Relaxed structures from a DFT study of gaseous InCl2(OMe); name: dichloro(methoxo)indium

They can include metastable forms and fragments. An ion may have rearranged or come apart. Learned potentials proposed many of the starting structures.

The neutral form of InCl2(OMe) (1 C, 2 Cl, 3 H, 1 In and 1 O atoms, singlet), relaxed in ωB97X-D3(BJ):
8
pbc="F F F"
In -1.421 0.425 -0.506
Cl -2.295 -1.541 0.302
Cl -2.737 1.946 -1.586
C 1.314 -0.208 0.381
O 0.478 0.768 -0.224
H 1.973 0.292 1.097
H 1.934 -0.696 -0.379
H 0.754 -0.985 0.915

The cation of InCl2(OMe) (1 C, 2 Cl, 3 H, 1 In and 1 O atoms, charge +1, doublet), relaxed in ωB97X-D3(BJ):
8
pbc="F F F"
In -1.687 0.56 -0.685
Cl -2.3 -1.449 0.07
Cl -2.014 2.54 -1.635
C 1.178 -0.393 0.485
O 0.49 0.562 -0.201
H 1.738 0.126 1.291
H 2.016 -0.716 -0.171
H 0.579 -1.23 0.847

The anion of InCl2(OMe) (1 C, 2 Cl, 3 H, 1 In and 1 O atoms, charge -1, doublet), relaxed in ωB97X-D3(BJ):
8
pbc="F F F"
In -1.297 1.311 -0.164
Cl -0.444 2.059 2.004
Cl -2.855 -0.512 0.321
C 0.931 -0.598 -0.408
O 0.298 0.436 -1.106
H 1.348 -0.264 0.557
H 1.766 -0.991 -1.009
H 0.254 -1.442 -0.195
